Relaxed crystal structures

SrLa5Bi6 (C2/m), relaxed in r2SCAN+rVV10:
{"group": "C2/m", "cell": {"a": 8.144, "b": 14.103, "c": 8.145, "beta": 109.47}, "sites": [["Sr", "2a", 0, 0, 0], ["La", "2d", 0, 0.5, 0.5], ["La", "4g", 0, 0.3327, 0], ["La", "4h", 0, 0.1647, 0.5], ["Bi", "4i", 0.2555, 0, 0.7477], ["Bi", "8j", 0.2456, 0.3303, 0.7468]]}

SrLaBi (I4/mmm), relaxed in r2SCAN+rVV10:
{"group": "I4/mmm", "cell": {"a": 4.844, "c": 18.458}, "sites": [["Sr", "4e", 0, 0, 0.1771], ["La", "4c", 0, 0.5, 0], ["Bi", "4e", 0, 0, 0.3641]]}

SrCdBi2 (I4/mmm), relaxed in r2SCAN+rVV10:
{"group": "I4/mmm", "cell": {"a": 4.614, "c": 23.257}, "sites": [["Sr", "4e", 0, 0, 0.1143], ["Cd", "4d", 0, 0.5, 0.25], ["Bi", "4c", 0, 0.5, 0], ["Bi", "4e", 0, 0, 0.3347]]}

SrAu8Bi3 (R3m), relaxed in r2SCAN+rVV10:
{"group": "R3m", "cell": {"a": 5.664, "c": 27.873}, "sites": [["Sr", "3a", 0, 0, 0], ["Au", "3a", 0, 0, 0.1898], ["Au", "3a", 0, 0, 0.6884], ["Au", "9b", 0.1664, 0.8336, 0.2727], ["Au", "9b", 0.1674, 0.8326, 0.7719], ["Bi", "3a", 0, 0, 0.3852], ["Bi", "3a", 0, 0, 0.504], ["Bi", "3a", 0, 0, 0.8702]]}

SrRhBi2 (Cmcm), relaxed in r2SCAN+rVV10:
{"group": "Cmcm", "cell": {"a": 4.368, "b": 11.946, "c": 8.034}, "sites": [["Sr", "4c", 0, 0.0686, 0.25], ["Rh", "4c", 0, 0.7954, 0.25], ["Bi", "8f", 0, 0.3523, 0.0444]]}

SrZnBi2 (Cmcm), relaxed in r2SCAN+rVV10:
{"group": "Cmcm", "cell": {"a": 4.444, "b": 12.124, "c": 8.575}, "sites": [["Sr", "4c", 0, 0.0602, 0.25], ["Zn", "4c", 0, 0.7711, 0.25], ["Bi", "8f", 0, 0.3718, 0.0487]]}
